Relaxed structures from a DFT study of gaseous SnHMe; name: hydrido(methyl)tin

They can include metastable forms and fragments. An ion may have rearranged or come apart. Learned potentials proposed many of the starting structures.

The neutral form of SnHMe (1 C, 4 H and 1 Sn atoms, singlet), relaxed in ωB97X-D3(BJ):
6
pbc="F F F"
Sn -0.591 1.022 -1.162
H 0.892 0.53 -1.994
C -0.149 -0.219 0.568
H -0.03 -1.26 0.251
H 0.805 0.091 1.006
H -0.927 -0.164 1.331

The cation of SnHMe (1 C, 4 H and 1 Sn atoms, charge +1, doublet), relaxed in ωB97X-D3(BJ):
6
pbc="F F F"
Sn -0.672 2.023 -0.906
H -0.628 -0.473 -0.62
C 0.116 -0.376 0.189
H 0.599 -1.354 0.244
H 0.935 0.325 -0.052
H -0.35 -0.144 1.145

The anion of SnHMe (1 C, 4 H and 1 Sn atoms, charge -1, doublet), relaxed in ωB97X-D3(BJ):
6
pbc="F F F"
Sn -0.07 1.453 0.879
H -1.215 0.509 1.906
C 0.275 -0.27 -0.516
H -0.661 -0.58 -0.992
H 0.687 -1.131 0.022
H 0.983 0.02 -1.299
